Relaxed structures: P-6m2 NbN(10-10) on F-43m GaSb(110)

6 cells of NbN(10-10) on 2 of GaSb(110), with [1-210] along [001]; the film is strained by +3.6% and +0.3% in the plane and −1.0% along its normal. The learned potential PET-MAD placed the film on the substrate, for up to three pairs of terminations. DFT then relaxed up to 6 Å on each side of the interface, with the rest of the substrate held and the rest of the film rigid, and the same atoms of each slab alone.

The interface (22 Ga, 30 N, 30 Nb and 22 Sb atoms), relaxed in r2SCAN+rVV10:
104
Lattice="0 6.1097 0 -8.6404 0 0 0 0 48" pbc="T T F"
Sb -6.486 1.736 6.719
Sb -2.166 1.736 6.719
Ga -4.328 0.458 7.499
Ga -0.007 0.458 7.499
Ga -6.476 3.026 9.056
Ga -2.155 3.026 9.056
Sb -8.637 4.568 9.184
Sb -4.317 4.568 9.184
Ga -8.637 0.015 11.327
Ga -4.317 0.015 11.327
Sb -6.477 1.552 11.291
Sb -2.157 1.552 11.291
Ga -6.48 3.055 13.473
Ga -2.16 3.055 13.473
Sb -4.32 4.582 13.473
Sb 0 4.582 13.473
Ga -4.32 0 15.633
Ga 0 0 15.633
Sb -6.48 1.527 15.633
Sb -2.16 1.527 15.633
Ga -6.48 3.055 17.793
Ga -2.16 3.055 17.793
Sb -4.32 4.582 17.793
Sb 0 4.582 17.793
Ga -4.32 0 19.953
Ga 0 0 19.953
Sb -6.48 1.527 19.953
Sb -2.16 1.527 19.953
Ga -6.48 3.055 22.113
Ga -2.16 3.055 22.113
Sb -4.32 4.582 22.113
Sb 0 4.582 22.113
Sb -6.474 1.527 24.24
Sb -2.153 1.491 24.248
Ga -8.633 6.104 24.291
Ga -4.314 6.105 24.291
Ga -6.472 3.153 26.295
Ga -2.151 3.01 26.386
Sb -4.25 4.547 26.443
Sb -0.052 4.548 26.444
Sb -6.462 1.465 28.214
Sb -2.141 1.465 28.565
Ga -8.449 6.025 28.603
Ga -4.472 6.027 28.603
N -2.14 2.495 30.499
N -7.962 5.607 30.475
N -4.958 5.607 30.475
N -7.925 2.618 30.637
N -4.994 2.617 30.636
N -2.139 5.552 30.633
Nb -6.46 1.109 31.152
Nb -6.46 4.054 31.208
Nb -3.579 4.09 31.235
Nb -0.7 4.09 31.236
Nb -3.584 1.024 31.256
Nb -0.695 1.024 31.256
N -7.9 1.027 32.917
N -5.019 1.027 32.917
N -2.139 1.037 32.934
N -7.895 4.109 32.923
N -5.024 4.109 32.923
N -2.139 4.068 32.93
Nb -6.459 5.624 33.742
Nb -6.459 2.565 33.751
Nb -3.581 2.561 33.764
Nb -0.697 2.561 33.764
Nb -3.58 5.615 33.766
Nb -0.699 5.615 33.766
N -7.899 2.563 35.447
N -5.019 2.563 35.447
N -2.139 2.563 35.447
N -7.899 5.617 35.447
N -5.019 5.617 35.447
N -2.139 5.617 35.447
Nb -6.46 1.035 36.282
Nb -3.58 1.035 36.282
Nb -0.7 1.035 36.282
Nb -6.46 4.09 36.282
Nb -3.58 4.09 36.282
Nb -0.7 4.09 36.282
N -7.902 1.035 37.971
N -5.022 1.035 37.971
N -2.142 1.035 37.971
N -7.902 4.09 37.971
N -5.022 4.09 37.971
N -2.142 4.09 37.971
Nb -6.46 2.562 38.819
Nb -3.58 2.562 38.819
Nb -0.7 2.562 38.819
Nb -6.46 5.617 38.819
Nb -3.58 5.617 38.819
Nb -0.7 5.617 38.819
N -7.901 2.56 40.517
N -5.021 2.56 40.517
N -2.141 2.56 40.517
N -7.901 5.615 40.517
N -5.021 5.615 40.517
N -2.141 5.615 40.517
Nb -6.46 1.033 41.28
Nb -3.58 1.033 41.28
Nb -0.7 1.033 41.28
Nb -6.46 4.088 41.28
Nb -3.58 4.088 41.28
Nb -0.7 4.088 41.28

The strained slab of P-6m2 NbN(10-10) alone (30 N and 30 Nb atoms), relaxed in r2SCAN+rVV10:
60
Lattice="0 6.1097 0 -8.6404 0 0 0 0 24" pbc="T T F"
N -7.894 2.555 6.706
N -5.014 2.555 6.706
N -2.134 2.555 6.706
N -7.894 5.61 6.706
N -5.014 5.61 6.706
N -2.134 5.61 6.706
Nb -6.454 1.028 7.268
Nb -3.574 1.028 7.268
Nb -0.694 1.028 7.268
Nb -6.454 4.083 7.268
Nb -3.574 4.083 7.268
Nb -0.694 4.083 7.268
N -7.894 1.028 9.025
N -5.014 1.028 9.025
N -2.134 1.028 9.025
N -7.894 4.083 9.025
N -5.014 4.083 9.025
N -2.134 4.083 9.025
Nb -6.454 2.555 9.838
Nb -3.574 2.555 9.838
Nb -0.694 2.555 9.838
Nb -6.454 5.61 9.838
Nb -3.574 5.61 9.838
Nb -0.694 5.61 9.838
N -7.894 2.555 11.53
N -5.014 2.555 11.53
N -2.134 2.555 11.53
N -7.894 5.61 11.53
N -5.014 5.61 11.53
N -2.134 5.61 11.53
Nb -6.454 1.028 12.364
Nb -3.574 1.028 12.364
Nb -0.694 1.028 12.364
Nb -6.454 4.082 12.364
Nb -3.574 4.082 12.364
Nb -0.694 4.082 12.364
N -7.897 1.028 14.054
N -5.017 1.028 14.054
N -2.136 1.028 14.054
N -7.897 4.083 14.054
N -5.017 4.083 14.054
N -2.136 4.083 14.054
Nb -6.455 2.555 14.902
Nb -3.575 2.555 14.902
Nb -0.694 2.555 14.902
Nb -6.455 5.61 14.902
Nb -3.575 5.61 14.902
Nb -0.694 5.61 14.902
N -7.896 2.553 16.599
N -5.016 2.553 16.599
N -2.136 2.553 16.599
N -7.896 5.607 16.599
N -5.016 5.607 16.599
N -2.136 5.607 16.599
Nb -6.455 1.026 17.363
Nb -3.575 1.026 17.363
Nb -0.695 1.026 17.363
Nb -6.455 4.08 17.363
Nb -3.575 4.08 17.363
Nb -0.695 4.08 17.363
